Relaxed crystal structures

KNa5As2 (Immm), relaxed in r2SCAN+rVV10:
{"group": "Immm", "cell": {"a": 4.927, "b": 8.946, "c": 11.087}, "sites": [["K", "2a", 0, 0, 0], ["Na", "2d", 0.5, 0, 0.5], ["Na", "8l", 0, 0.176, 0.3032], ["As", "4j", 0.5, 0, 0.2464]]}

Na2LiSb (F-43m), relaxed in r2SCAN+rVV10:
{"group": "F-43m", "cell": {"a": 7.13}, "sites": [["Sb", "4a", 0, 0, 0], ["Na", "4b", 0.5, 0.5, 0.5], ["Na", "4c", 0.25, 0.25, 0.25], ["Li", "4d", 0.75, 0.75, 0.75]]}

Na2LiSb (P63/mmc), relaxed in r2SCAN+rVV10:
{"group": "P6_3/mmc", "cell": {"a": 4.958, "c": 9.55}, "sites": [["Na", "4f", "1/3", "2/3", 0.5861], ["Li", "2b", 0, 0, 0.25], ["Sb", "2c", "1/3", "2/3", 0.25]]}

Na3Li3Sb2 (P3m1), relaxed in r2SCAN+rVV10:
{"group": "P3m1", "cell": {"a": 4.89, "c": 9.291}, "sites": [["Sb", "1b", "1/3", "2/3", 0], ["Sb", "1c", "2/3", "1/3", 0.4824], ["Li", "1a", 0, 0, 0], ["Li", "1a", 0, 0, 0.4675], ["Li", "1b", "1/3", "2/3", 0.3284], ["Na", "1c", "2/3", "1/3", 0.158], ["Na", "1c", "2/3", "1/3", 0.8285], ["Na", "1b", "1/3", "2/3", 0.6515]]}

KNa3Li2Sb2 (R-3m), relaxed in r2SCAN+rVV10:
{"group": "R-3m", "cell": {"a": 5.131, "c": 25.29}, "sites": [["Na", "3a", 0, 0, 0], ["K", "3b", 0, 0, 0.5], ["Na", "6c", 0, 0, 0.12], ["Sb", "6c", 0, 0, 0.2562], ["Li", "6c", 0, 0, 0.3695]]}

Na3Li3Sb2 (P-4m2), relaxed in r2SCAN+rVV10:
{"group": "P-4m2", "cell": {"a": 4.898, "c": 7.044}, "sites": [["Na", "1a", 0, 0, 0], ["Li", "1b", 0.5, 0.5, 0], ["Li", "1c", 0.5, 0.5, 0.5], ["Li", "1d", 0, 0, 0.5], ["Sb", "2g", 0, 0.5, 0.2629], ["Na", "2g", 0, 0.5, 0.7355]]}

Na3Li3Sb2 (P-3m1), relaxed in r2SCAN+rVV10:
{"group": "P-3m1", "cell": {"a": 4.882, "c": 18.543}, "sites": [["Sb", "2d", "1/3", "2/3", 0.1113], ["Sb", "2d", "1/3", "2/3", 0.6293], ["Li", "2c", 0, 0, 0.1029], ["Li", "2c", 0, 0, 0.3706], ["Li", "2d", "1/3", "2/3", 0.9608], ["Na", "2d", "1/3", "2/3", 0.2858], ["Na", "2d", "1/3", "2/3", 0.8029], ["Na", "2d", "1/3", "2/3", 0.4553]]}
